Relaxed structures from a DFT study of these cases:
- (1-ethyl-1,4-cyclohexadiene)(ethylbenzene)ruthenium adsorbed on a full inhibitor layer of butylphosphonic acid (bound by BuPO3H2 + OH* → PC4H10O3* + H2O; 3.4 per nm²) on amorphous SiO2 with 4.1 OH per nm²
- the reaction Ru(PhEt)(Et-chd) → Ru(PhEt)* + Et-chd (Ru(PhEt)(Et-chd) = (1-ethyl-1,4-cyclohexadiene)(ethylbenzene)ruthenium) at a full inhibitor layer of butylphosphonic acid (bound by BuPO3H2 + OH* → PC4H10O3* + H2O; 3.4 per nm²) on amorphous SiO2 with 4.1 OH per nm²
- the reaction O-H* + Ru(PhEt)(Et-chd) → O-Ru(PhEt)(Et-chd·H)* (Ru(PhEt)(Et-chd) = (1-ethyl-1,4-cyclohexadiene)(ethylbenzene)ruthenium) at a full inhibitor layer of butylphosphonic acid (bound by BuPO3H2 + OH* → PC4H10O3* + H2O; 3.4 per nm²) on amorphous SiO2 with 4.1 OH per nm²
- the reaction [C4H10O3P]* + Ru(PhEt)(Et-chd) → [C4H10O3P]Ru(PhEt)* + Et-chd (Ru(PhEt)(Et-chd) = (1-ethyl-1,4-cyclohexadiene)(ethylbenzene)ruthenium) at a full inhibitor layer of butylphosphonic acid (bound by BuPO3H2 + OH* → PC4H10O3* + H2O; 3.4 per nm²) on amorphous SiO2 with 4.1 OH per nm²
- (1-ethyl-1,4-cyclohexadiene)(ethylbenzene)ruthenium adsorbed on a full inhibitor layer of butylphosphonic acid (bound by BuPO3H2 + OH* → PC4H10O3* + H2O; 3.4 per nm²), less one molecule per cell, on amorphous SiO2 with 4.1 OH per nm²
- the reaction O-H* + Ru(PhEt)(Et-chd) → O-Ru(PhEt)(Et-chd·H)* (Ru(PhEt)(Et-chd) = (1-ethyl-1,4-cyclohexadiene)(ethylbenzene)ruthenium) at a full inhibitor layer of butylphosphonic acid (bound by BuPO3H2 + OH* → PC4H10O3* + H2O; 3.4 per nm²), less one molecule per cell, on amorphous SiO2 with 4.1 OH per nm²
- the reaction [C4H10O3P]* + Ru(PhEt)(Et-chd) → [C4H10O3P]Ru(PhEt)* + Et-chd (Ru(PhEt)(Et-chd) = (1-ethyl-1,4-cyclohexadiene)(ethylbenzene)ruthenium) at a full inhibitor layer of butylphosphonic acid (bound by BuPO3H2 + OH* → PC4H10O3* + H2O; 3.4 per nm²), less one molecule per cell, on amorphous SiO2 with 4.1 OH per nm²
- the reaction Ru(PhEt)(Et-chd) → Ru(PhEt)* + Et-chd (Ru(PhEt)(Et-chd) = (1-ethyl-1,4-cyclohexadiene)(ethylbenzene)ruthenium) at a full inhibitor layer of butylphosphonic acid (bound by BuPO3H2 + OH* → PC4H10O3* + H2O; 3.4 per nm²), less one molecule per cell, on amorphous SiO2 with 4.1 OH per nm²

They can include metastable forms and reference structures, such as a clean host or a free molecule. Learned potentials proposed many of the starting structures, and made any amorphous part.

A slab (C20H57O70P5Si29), relaxed in r2SCAN+rVV10 with the first 34 atoms held:
181
Lattice="12.0481 0 0 -0.1842 12.0409 0 0 0 30" pbc="T T F"
H 6.495 8.504 6
H 1.397 2.37 6.221
H 5.891 4.253 6.189
H 11.44 11.547 6.236
O 0.269 11.591 6.618
O 0.771 2.226 6.933
O 8.161 3.645 7.092
H 10.633 4.226 7.212
Si 6.606 3.958 7.436
Si 6.571 8.685 7.449
Si 0.771 0.764 7.654
O 7.192 10.182 7.744
H 2.94 4.14 7.884
Si 9.444 3.98 8.027
O 5.941 2.668 8.148
O 7.549 7.546 8.092
O 5.076 8.57 8.086
O 2.237 0.405 8.21
O 6.488 5.182 8.481
O 9.145 0.083 8.704
O 11.695 0.874 8.784
O 9.067 5.368 8.81
O 3.884 10.753 8.875
O 9.703 2.679 8.951
Si 7.654 6.183 8.968
Si 7.948 10.878 9.001
Si 3.326 0.06 9.346
Si 10.2 1.178 9.301
Si 4.285 9.267 9.312
O 8.806 9.659 9.647
O 2.968 8.441 9.835
O 6.863 11.426 10.101
O 5.329 9.28 10.562
O 2.308 11.819 10.685
Si 2.998 4.302 9.331
O 2.998 5.896 9.473
O 4.472 1.164 9.662
Si 5.353 2.522 9.662
O 4.366 3.747 9.986
O 1.784 3.609 10.151
O 7.306 6.468 10.513
Si 2.848 7.028 10.584
O 6.513 2.654 10.803
O 10.314 1.088 10.902
Si 9.192 9.483 11.216
O 1.407 6.814 11.3
O 11.712 3.261 11.538
O 10.671 10.035 11.468
O 4.132 7.038 11.586
Si 1.277 3.319 11.667
O 9.015 7.971 11.742
Si 7.096 11.479 11.714
O 9.026 3.163 11.791
Si 10.441 2.347 11.928
Si 4.987 8.39 11.919
Si 7.584 2.447 12
Si 7.686 7.063 11.957
Si 1.999 0.311 12.123
O 7.895 0.872 12.065
O 8.175 10.364 12.1
O 1.974 1.942 12.207
O 0.305 11.86 12.304
O 6.421 7.934 12.53
O 1.649 4.583 12.645
Si 1.131 6.124 12.745
Si 11.435 10.63 12.757
O 5.867 11.272 12.756
O 3.999 9.25 12.875
O 8.067 5.877 12.972
O 0.314 9.388 13.221
O 11.64 6.167 13.296
O 2.723 11.616 13.253
O 10.75 1.783 13.389
O 7.035 2.816 13.5
H 5.652 4.3 13.587
O 5.315 5.185 13.811
O 1.876 7.161 13.77
Si 3.345 10.283 13.942
O 10.427 11.227 13.889
Si 1.102 8.503 14.316
Si 5.901 11.343 14.398
Si 10.287 0.682 14.473
Si 8.498 5.587 14.501
H 4.313 7.379 14.633
O 8.734 1.004 14.737
O 9.204 4.16 14.653
Si 7.393 1.893 14.838
Si 11.236 6.539 14.839
O 6.186 0.814 14.9
O 2.257 9.492 14.863
O 7.12 10.42 14.948
O 4.512 10.743 14.946
O 9.618 6.729 14.955
P 5.591 5.541 15.333
O -0.068 7.928 15.296
O 7.166 5.787 15.432
H 9.542 3.992 15.593
C 4.782 7.12 15.585
O 11.196 0.983 15.773
O 11.799 5.368 15.805
H 5.545 7.872 15.798
H 8.745 8.137 15.771
O 7.368 2.771 16.185
O 5.113 4.511 16.269
O 7.977 8.483 16.259
P 7.795 10.046 16.344
H 1.045 11.22 16.28
H 3.061 6.196 16.508
H 3.104 7.95 16.624
H 11.559 10.421 16.621
O 9.059 10.786 16.551
C 3.721 7.049 16.693
C 0.271 11.086 17.041
H 5.017 3.114 17.102
O 10.087 4.033 17.074
P 11.702 0.63 17.231
P 11.326 4.84 17.251
H 5.649 9.699 17.285
H 2.957 0.419 17.41
H 2.791 9.948 17.537
O 5.331 2.311 17.591
C 6.554 10.227 17.602
O 0.573 1.671 17.745
P 6.9 2.349 17.675
H 10.34 6.942 17.681
H 6.336 11.298 17.66
H 9.551 11.982 17.727
H 0.503 3.071 17.799
O 0.495 4.125 17.853
H 7.267 4.662 18.035
O 10.445 0.49 18.142
O 7.458 1.059 18.108
H 0 6.913 18.117
C 4.286 6.953 18.105
H 4.974 6.105 18.169
C 11.111 6.351 18.192
H 4.872 7.853 18.323
C 0.875 10.506 18.337
C 3.011 11.933 18.335
H 0.537 9.471 18.436
C 2.404 10.539 18.376
H 4.098 11.891 18.409
C 7.37 3.769 18.659
H 8.434 3.65 18.876
H 7.248 8.654 18.913
H 2.629 5.859 18.973
C 7.052 9.732 18.961
C 3.179 6.789 19.138
H 2.465 7.617 19.078
H 2.824 0.511 19.154
H 8.005 10.219 19.195
H 0.48 11.036 19.21
H 2.729 10.026 19.288
H 5.485 4.053 19.67
H 9.817 5.532 19.709
C 10.718 6.149 19.653
H 9.677 8.022 19.816
H 5.083 9.6 19.819
C 6.537 3.899 19.933
C 6.06 10.024 20.079
H 11.51 5.598 20.17
H 7.038 5.97 20.216
H 3.578 6.772 20.154
H 5.919 11.106 20.151
C 10.47 7.485 20.349
H 11.369 8.106 20.26
H 6.576 2.964 20.503
C 7.018 5.048 20.811
H 8.053 4.855 21.112
H 6.658 8.374 21.352
C 6.53 9.459 21.412
H 7.491 9.889 21.7
H 5.119 5.467 21.769
C 10.094 7.331 21.815
H 9.175 6.753 21.927
C 6.152 5.247 22.047
H 5.817 9.667 22.212
H 9.935 8.302 22.287
H 10.881 6.815 22.37
H 6.142 4.347 22.665
H 6.514 6.072 22.664

A slab (C28H67O70P5RuSi29), relaxed in r2SCAN+rVV10 with the first 34 atoms held:
200
Lattice="12.0481 0 0 -0.1842 12.0409 0 0 0 35" pbc="T T F"
H 6.495 8.504 6
H 1.397 2.37 6.221
H 5.891 4.253 6.189
H 11.44 11.547 6.236
O 0.269 11.591 6.618
O 0.771 2.226 6.933
O 8.161 3.645 7.092
H 10.633 4.226 7.212
Si 6.606 3.958 7.436
Si 6.571 8.685 7.449
Si 0.771 0.764 7.654
O 7.192 10.182 7.743
H 2.94 4.14 7.884
Si 9.444 3.98 8.027
O 5.941 2.668 8.147
O 7.549 7.546 8.092
O 5.076 8.57 8.086
O 2.237 0.405 8.21
O 6.488 5.182 8.481
O 9.145 0.083 8.704
O 11.695 0.874 8.784
O 9.067 5.368 8.81
O 3.884 10.753 8.875
O 9.703 2.679 8.951
Si 7.654 6.183 8.968
Si 7.948 10.878 9.001
Si 3.326 0.06 9.346
Si 10.2 1.178 9.301
Si 4.285 9.267 9.312
O 8.806 9.659 9.647
O 2.968 8.441 9.835
O 6.863 11.426 10.101
O 5.329 9.28 10.562
O 2.308 11.819 10.685
Si 3.021 4.287 9.335
O 3.016 5.884 9.486
O 4.471 1.163 9.659
Si 5.37 2.51 9.664
O 4.393 3.745 9.993
O 1.819 3.575 10.16
O 7.323 6.429 10.527
Si 2.833 7.026 10.578
O 6.554 2.611 10.773
O 10.381 1.114 10.9
Si 9.195 9.463 11.217
O 1.384 6.787 11.278
O 10.67 10.019 11.502
O 11.753 3.29 11.58
O 4.108 7.047 11.608
Si 1.32 3.299 11.681
O 9.07 7.926 11.654
Si 7.141 11.506 11.704
O 9.061 3.183 11.767
Si 10.473 2.37 11.932
Si 5.018 8.383 11.915
O 8.026 0.869 11.996
Si 7.631 2.433 11.973
Si 7.748 7.05 11.96
Si 1.987 0.271 12.131
O 8.139 10.32 12.087
O 1.97 1.905 12.231
O 0.299 11.818 12.36
O 6.459 7.925 12.468
O 1.738 4.578 12.634
Si 1.146 6.098 12.736
Si 11.388 10.614 12.815
O 5.911 11.439 12.776
O 8.098 5.882 13.006
O 4.146 9.239 12.975
O 2.725 11.508 13.191
O 10.764 1.814 13.414
O 7.04 2.759 13.442
O 11.689 6.056 13.363
O 0.228 9.387 13.39
H 4.582 5.807 13.475
O 1.895 7.176 13.712
O 10.324 11.254 13.869
Si 3.377 10.26 13.972
O 5.093 6.245 14.169
Si 1.11 8.459 14.372
O 8.459 8.563 14.416
Si 5.944 11.482 14.405
Si 10.229 0.712 14.457
Si 8.511 5.487 14.515
O 9.074 3.974 14.571
H 5.915 7.892 14.631
O 8.682 1.056 14.74
Si 7.396 2.043 14.866
Si 11.318 6.369 14.933
O 2.31 9.431 14.89
O 4.528 10.89 14.943
O 6.159 0.938 15.042
O 7.165 10.652 15.049
O 5.239 3.87 15.072
O 9.725 6.39 15.143
H 1.753 2.27 15.344
P 5.584 5.27 15.344
O 7.139 5.646 15.433
O 0.026 7.761 15.382
O 6.089 8.441 15.416
P 7.518 9.135 15.387
H 9.53 3.82 15.463
H 1.345 11.758 15.578
H 3.354 7.004 15.729
O 11.107 0.834 15.82
O 11.965 5.185 15.863
Ru 4.021 0.776 15.979
C 2.21 1.715 16.157
C 2.074 0.31 16.304
O 7.473 2.817 16.287
H 2.752 5.549 16.508
C 3.411 6.414 16.644
H 10.824 10.144 16.623
C 4.862 5.952 16.837
O 10.1 3.783 16.887
H 3.271 3.376 17.014
C 3.06 2.32 17.146
H 5.467 6.802 17.147
C 8.057 9.178 17.1
P 11.392 4.466 17.173
H 8.918 8.503 17.158
H 0.371 10.668 17.166
P 10.942 0.347 17.33
H 8.422 10.191 17.283
H 5.025 2.152 17.387
H 2.761 10.697 17.412
C 11.357 10.692 17.408
C 2.68 11.783 17.382
O 9.429 0.151 17.554
O 0.469 3.535 17.648
H 4.939 5.17 17.597
H 1.922 7.656 17.552
H 7.466 5.122 17.691
P 7.146 2.795 17.837
C 2.918 7.273 17.807
H 0.136 2.557 17.875
H 3.565 8.154 17.893
H 6.059 9.301 17.943
H 8.785 0.888 17.978
O 5.606 2.774 17.971
H 6.798 7.709 18.011
C 7.001 8.774 18.137
O 11.635 1.3 18.237
H 10.338 6.344 18.177
H 0.048 6.47 18.228
C 11.258 5.784 18.387
O 7.833 1.667 18.524
C 3 1.817 18.542
C 7.594 4.401 18.499
C 2.946 0.477 18.649
H 8.665 4.356 18.693
H 11.141 8.973 18.689
C 11.112 10.065 18.789
H 2.237 5.64 19.059
C 2.856 6.537 19.138
H 10.101 10.312 19.127
H 3.697 3.597 19.436
H 8.042 11.108 19.373
H 3.847 6.217 19.469
H 6.471 5.863 19.612
C 7.428 9.025 19.583
H 1.036 10.025 19.647
H 2.729 11.996 19.598
C 2.998 2.789 19.676
H 2.009 3.267 19.713
H 8.435 8.617 19.739
H 0.249 11.585 19.742
C 6.806 4.832 19.758
C 11.277 5.27 19.827
C 0.073 10.512 19.845
H 5.899 4.232 19.869
H 2.44 7.172 19.924
H 6.374 10.897 19.87
H 10.465 4.552 19.989
H 0.156 4.713 19.992
C 7.383 10.493 19.985
H 6.764 8.451 20.238
H 8.703 2.907 20.646
H -0.047 7.11 20.641
H 10.257 6.971 20.664
C 11.182 6.407 20.833
H 4.323 1.725 21.014
C 3.339 2.2 21.036
C 7.62 4.758 21.047
H 8.495 5.411 20.952
H 7.68 10.626 21.027
H 2.61 1.446 21.339
C 11.651 10.207 21.26
C 8.06 3.346 21.411
H 11.428 9.147 21.394
H 7.195 2.685 21.512
H 10.739 10.765 21.486
H 3.349 2.976 21.804
H 7.017 5.176 21.859
H 0.355 10.487 22
C 11.244 5.923 22.274
H 8.605 3.334 22.357
H 10.423 5.237 22.492
H 0.131 5.391 22.465
H 11.181 6.755 22.978

A slab (C20H57O70P5Si29), relaxed in r2SCAN+rVV10 with the first 34 atoms held:
181
Lattice="12.0481 0 0 -0.1842 12.0409 0 0 0 30" pbc="T T F"
H 6.495 8.504 6
H 1.397 2.37 6.221
H 5.891 4.253 6.189
H 11.44 11.547 6.236
O 0.269 11.591 6.618
O 0.771 2.226 6.933
O 8.161 3.645 7.092
H 10.633 4.226 7.212
Si 6.606 3.958 7.436
Si 6.571 8.685 7.449
Si 0.771 0.764 7.654
O 7.192 10.182 7.744
H 2.94 4.14 7.884
Si 9.444 3.98 8.027
O 5.941 2.668 8.148
O 7.549 7.546 8.092
O 5.076 8.57 8.086
O 2.237 0.405 8.21
O 6.488 5.182 8.481
O 9.145 0.083 8.704
O 11.695 0.874 8.784
O 9.067 5.368 8.81
O 3.884 10.753 8.875
O 9.703 2.679 8.951
Si 7.654 6.183 8.968
Si 7.948 10.878 9.001
Si 3.326 0.06 9.346
Si 10.2 1.178 9.301
Si 4.285 9.267 9.312
O 8.806 9.659 9.647
O 2.968 8.441 9.835
O 6.863 11.426 10.101
O 5.329 9.28 10.562
O 2.308 11.819 10.685
Si 2.996 4.298 9.334
O 2.988 5.893 9.501
O 4.468 1.166 9.659
Si 5.357 2.522 9.665
O 4.367 3.749 9.985
O 1.782 3.6 10.151
O 7.292 6.486 10.503
Si 2.823 7.035 10.596
O 6.518 2.649 10.797
O 10.321 1.09 10.901
Si 9.197 9.497 11.217
O 1.382 6.824 11.316
O 10.67 10.055 11.486
O 11.716 3.257 11.552
O 4.113 7.04 11.617
Si 1.279 3.312 11.668
O 9.027 7.98 11.726
Si 7.102 11.491 11.714
O 9.026 3.17 11.772
Si 10.432 2.35 11.931
Si 7.705 7.065 11.941
Si 4.999 8.405 11.921
Si 7.581 2.459 12.009
Si 2.001 0.31 12.125
O 7.905 0.88 12.054
O 8.175 10.369 12.101
O 1.986 1.942 12.211
O 0.302 11.88 12.308
O 6.433 7.936 12.519
O 1.655 4.59 12.636
Si 1.094 6.115 12.757
Si 11.433 10.653 12.776
O 5.871 11.273 12.751
O 8.135 5.868 12.913
O 3.999 9.253 12.865
H 4.661 5.728 13.022
O 0.326 9.413 13.228
O 11.617 6.129 13.338
O 2.712 11.6 13.258
O 10.725 1.791 13.399
O 7.064 2.81 13.505
O 5.439 5.377 13.48
O 1.849 7.148 13.778
Si 3.343 10.271 13.947
O 10.443 11.251 13.923
Si 1.086 8.502 14.321
Si 5.908 11.341 14.394
Si 10.263 0.705 14.499
Si 8.478 5.551 14.454
O 9.216 4.147 14.654
H 4.098 7.401 14.664
O 8.709 1 14.77
Si 7.37 1.905 14.839
O 6.173 0.809 14.902
Si 11.184 6.544 14.869
O 2.275 9.451 14.867
O 7.132 10.413 14.934
O 4.52 10.728 14.94
O 9.56 6.723 14.953
P 5.511 5.569 15.055
O 7.078 5.698 15.294
O -0.105 7.941 15.281
H 5.609 7.913 15.415
C 4.807 7.172 15.463
H 9.487 4.018 15.622
H 1.308 11.981 15.683
O 11.123 1.041 15.823
O 4.874 4.469 15.795
H 8.652 8.074 15.809
O 11.712 5.42 15.911
O 7.309 2.795 16.184
O 7.883 8.446 16.279
P 7.768 10.019 16.345
H 0.442 10.618 16.396
O 9.073 10.689 16.548
C 0.928 11.571 16.625
H 4.9 3.209 16.815
H 3.21 6.527 16.753
C 4.064 7.212 16.803
H 3.652 8.221 16.919
O 9.882 4.196 17.136
H 2.854 10.791 17.128
P 11.892 0.677 17.157
H 5.652 9.632 17.282
O 5.146 2.453 17.412
P 11.122 4.99 17.353
H 6.172 11.327 17.43
C 6.49 10.285 17.546
P 6.703 2.393 17.624
H 10.289 7.198 17.551
C 2.09 11.409 17.611
H 9.974 11.489 17.587
H 2.724 0.349 17.78
O 0.46 1.858 17.796
H 5.277 5.841 17.918
H 0.296 3.258 17.964
C 4.905 6.863 18.025
O 7.157 1.079 18.1
O 0.229 4.291 18.084
H 7.097 4.69 18.135
H 5.786 7.513 18.069
H 1.674 8.764 18.108
O 10.67 12.014 18.081
C 10.877 6.545 18.206
H 11.862 7.009 18.313
H 0.068 9.457 18.371
C 7.169 3.749 18.689
C 1.079 9.393 18.78
H 8.224 3.6 18.923
C 1.705 10.771 18.942
C 6.929 10.083 18.995
H 7.222 9.04 19.166
H 7.804 10.709 19.193
H 3.252 6.282 19.297
C 4.098 6.973 19.311
H 9.197 5.96 19.419
H 3.698 7.982 19.441
H 9.468 8.459 19.505
H 1.018 11.426 19.487
C 10.175 6.431 19.559
H 2.609 10.699 19.553
H 5.272 4.051 19.659
H 1.012 8.874 19.738
H 4.914 9.883 19.708
H 5.553 11.52 19.766
C 6.29 3.771 19.945
C 5.806 10.472 19.95
H 10.75 5.775 20.221
H 4.707 6.741 20.187
C 10.003 7.804 20.203
H 10.986 8.259 20.344
H 6.224 2.761 20.365
H 7.003 5.702 20.558
H 8.887 4.049 21.007
C 6.813 4.724 21.016
H 8.268 7.337 21.422
C 6.181 10.264 21.409
C 9.27 7.757 21.535
H 6.403 9.213 21.613
C 8.07 4.216 21.711
H 7.067 10.847 21.669
H 6.029 4.884 21.763
H 9.165 8.754 21.964
H 5.373 10.569 22.075
H 7.87 3.267 22.213
H 9.808 7.137 22.255
H 8.424 4.924 22.462

A slab (C20H57O70P5Si29), relaxed in r2SCAN+rVV10 with the first 34 atoms held:
181
Lattice="12.0481 0 0 -0.1842 12.0409 0 0 0 30" pbc="T T F"
H 6.495 8.504 6
H 1.397 2.37 6.221
H 5.891 4.253 6.189
H 11.44 11.547 6.236
O 0.269 11.591 6.618
O 0.771 2.226 6.933
O 8.161 3.645 7.092
H 10.633 4.226 7.212
Si 6.606 3.958 7.436
Si 6.571 8.685 7.449
Si 0.771 0.764 7.654
O 7.192 10.182 7.744
H 2.94 4.14 7.884
Si 9.444 3.98 8.027
O 5.941 2.668 8.148
O 7.549 7.546 8.092
O 5.076 8.57 8.086
O 2.237 0.405 8.21
O 6.488 5.182 8.481
O 9.145 0.083 8.704
O 11.695 0.874 8.784
O 9.067 5.368 8.81
O 3.884 10.753 8.875
O 9.703 2.679 8.951
Si 7.654 6.183 8.968
Si 7.948 10.878 9.001
Si 3.326 0.06 9.346
Si 10.2 1.178 9.301
Si 4.285 9.267 9.312
O 8.806 9.659 9.647
O 2.968 8.441 9.835
O 6.863 11.426 10.101
O 5.329 9.28 10.562
O 2.308 11.819 10.685
Si 2.996 4.305 9.332
O 2.986 5.898 9.479
O 4.469 1.166 9.662
Si 5.351 2.524 9.661
O 4.367 3.751 9.984
O 1.786 3.61 10.156
O 7.308 6.467 10.513
Si 2.838 7.031 10.591
O 6.515 2.653 10.798
O 10.31 1.085 10.903
Si 9.191 9.486 11.218
O 1.395 6.819 11.309
O 11.711 3.251 11.53
O 10.666 10.042 11.479
O 4.125 7.038 11.589
Si 1.274 3.32 11.669
O 9.016 7.973 11.74
Si 7.096 11.482 11.712
O 9.028 3.163 11.786
Si 10.44 2.343 11.93
Si 4.988 8.387 11.916
Si 7.587 2.447 11.994
Si 7.689 7.063 11.956
Si 1.998 0.315 12.121
O 7.899 0.873 12.066
O 8.17 10.364 12.101
O 1.981 1.947 12.21
O 0.297 11.882 12.291
O 6.422 7.932 12.526
O 1.62 4.587 12.652
O 5.859 11.285 12.744
Si 1.101 6.127 12.753
Si 11.438 10.648 12.758
O 4.003 9.256 12.864
O 8.07 5.881 12.974
O 0.344 9.419 13.207
O 11.611 6.186 13.312
O 2.709 11.609 13.256
O 10.751 1.792 13.399
O 7.034 2.82 13.491
H 5.686 4.308 13.542
O 5.334 5.19 13.758
O 1.852 7.155 13.781
Si 3.347 10.277 13.936
O 10.444 11.245 13.901
Si 1.099 8.514 14.31
Si 5.902 11.347 14.385
Si 10.287 0.696 14.49
Si 8.492 5.587 14.504
O 9.224 4.173 14.644
H 4.14 7.277 14.646
O 8.731 1.016 14.745
Si 7.389 1.904 14.833
O 6.192 0.814 14.9
Si 11.202 6.587 14.851
O 2.283 9.462 14.86
O 7.124 10.412 14.914
O 4.514 10.749 14.937
O 9.581 6.755 14.975
P 5.57 5.545 15.286
O -0.098 7.981 15.28
O 7.151 5.75 15.43
H 5.597 7.917 15.42
C 4.816 7.156 15.496
H 9.571 3.988 15.58
H 1.231 11.745 15.694
O 11.151 1.007 15.818
O 11.776 5.452 15.846
H 8.633 8.088 15.872
O 7.34 2.809 16.161
O 5.032 4.534 16.212
O 7.859 8.477 16.318
P 7.773 10.053 16.327
H 0.286 10.454 16.438
O 9.096 10.698 16.479
C 0.828 11.382 16.644
H 3.203 6.556 16.794
C 4.023 7.283 16.804
H 3.564 8.277 16.813
O 10.126 3.969 17.038
H 4.967 3.108 17.063
P 11.874 0.578 17.159
H 2.676 10.464 17.209
P 11.332 4.818 17.252
H 5.648 9.807 17.303
H 6.284 11.462 17.446
C 6.535 10.401 17.548
O 5.306 2.321 17.558
C 1.972 11.181 17.644
H 9.902 11.497 17.58
P 6.876 2.413 17.659
H 2.692 0.085 17.753
O 0.534 1.7 17.812
H 0.534 3.078 17.779
O 0.551 4.13 17.775
H 10.27 6.838 17.917
H 7.122 4.752 18
O 7.476 1.16 18.134
H 5.242 6.081 18.102
C 4.837 7.095 18.08
H 5.696 7.774 18.075
O 10.601 12.008 18.085
C 11.053 6.205 18.347
H -0.073 6.794 18.375
H 1.354 8.609 18.389
H 11.858 9.466 18.44
C 7.288 3.866 18.618
H 8.362 3.798 18.807
C 0.774 9.356 18.941
C 7.014 10.149 18.976
C 1.524 10.678 19.012
H 7.271 9.093 19.106
H 7.923 10.73 19.156
C 3.99 7.327 19.324
H 3.54 8.323 19.317
H 3.177 6.597 19.38
H 9.884 8.482 19.524
H 0.899 11.432 19.5
H 2.412 10.566 19.642
H 5.412 3.987 19.676
H 9.699 5.22 19.689
C 10.666 5.725 19.75
H 5.015 10.04 19.76
C 6.48 3.937 19.915
H 0.579 8.958 19.937
H 5.764 11.625 19.884
C 5.954 10.553 19.994
H 11.391 4.976 20.082
H 6.744 6.051 20.176
H 4.583 7.238 20.237
H 8.599 7.517 20.254
C 9.592 7.941 20.426
H 6.623 3.017 20.491
C 6.856 5.138 20.774
C 10.587 6.846 20.783
H 11.583 7.277 20.923
H 7.916 5.078 21.044
H 9.504 8.677 21.228
C 6.378 10.228 21.418
H 6.551 9.155 21.539
H 10.311 6.403 21.745
H 7.308 10.743 21.674
H 4.949 5.308 21.79
C 6.011 5.238 22.036
H 5.619 10.528 22.142
H 6.276 6.115 22.63
H 6.145 4.355 22.665
